Relaxed crystal structures

Pr3TiSb5 (P63/mcm), relaxed in r2SCAN+rVV10:
{"group": "P6_3/mcm", "cell": {"a": 9.49, "c": 6.233}, "sites": [["Pr", "6g", 0.3817, 0, 0.25], ["Ti", "2b", 0, 0, 0], ["Sb", "4d", "1/3", "2/3", 0], ["Sb", "6g", 0.7488, 0, 0.25]]}

Pr3HfSb5 (P63/mcm), relaxed in r2SCAN+rVV10:
{"group": "P6_3/mcm", "cell": {"a": 9.55, "c": 6.301}, "sites": [["Pr", "6g", 0.3819, 0, 0.25], ["Hf", "2b", 0, 0, 0], ["Sb", "4d", "1/3", "2/3", 0], ["Sb", "6g", 0.7408, 0, 0.25]]}

Pr3NbSb5 (P63/mcm), relaxed in r2SCAN+rVV10:
{"group": "P6_3/mcm", "cell": {"a": 9.509, "c": 6.218}, "sites": [["Pr", "6g", 0.3816, 0, 0.25], ["Nb", "2b", 0, 0, 0], ["Sb", "4d", "1/3", "2/3", 0], ["Sb", "6g", 0.743, 0, 0.25]]}

La3ZrBi2Sb3 (P63/mcm), relaxed in r2SCAN+rVV10:
{"group": "P6_3/mcm", "cell": {"a": 9.704, "c": 6.46}, "sites": [["La", "6g", 0.3787, 0, 0.25], ["Zr", "2b", 0, 0, 0], ["Bi", "4d", "1/3", "2/3", 0], ["Sb", "6g", 0.7422, 0, 0.25]]}

Ac3ZrBi2Sb3 (P63/mcm), relaxed in r2SCAN+rVV10:
{"group": "P6_3/mcm", "cell": {"a": 9.99, "c": 6.593}, "sites": [["Ac", "6g", 0.3778, 0, 0.25], ["Zr", "2b", 0, 0, 0], ["Bi", "4d", "1/3", "2/3", 0], ["Sb", "6g", 0.7497, 0, 0.25]]}

La3ScBi2Sb3 (P63/mcm), relaxed in r2SCAN+rVV10:
{"group": "P6_3/mcm", "cell": {"a": 9.69, "c": 6.491}, "sites": [["La", "6g", 0.3775, 0, 0.25], ["Sc", "2b", 0, 0, 0], ["Bi", "4d", "1/3", "2/3", 0], ["Sb", "6g", 0.7439, 0, 0.25]]}

La3ScSb3Te2 (P63/mcm), relaxed in r2SCAN+rVV10:
{"group": "P6_3/mcm", "cell": {"a": 9.528, "c": 6.671}, "sites": [["La", "6g", 0.3822, 0, 0.25], ["Sc", "2b", 0, 0, 0], ["Te", "4d", "1/3", "2/3", 0], ["Sb", "6g", 0.7419, 0, 0.25]]}

Ac3ZrSb3Te2 (P63/mcm), relaxed in r2SCAN+rVV10:
{"group": "P6_3/mcm", "cell": {"a": 9.614, "c": 7.165}, "sites": [["Ac", "6g", 0.3917, 0, 0.25], ["Zr", "2b", 0, 0, 0], ["Te", "4d", "1/3", "2/3", 0], ["Sb", "6g", 0.7504, 0, 0.25]]}
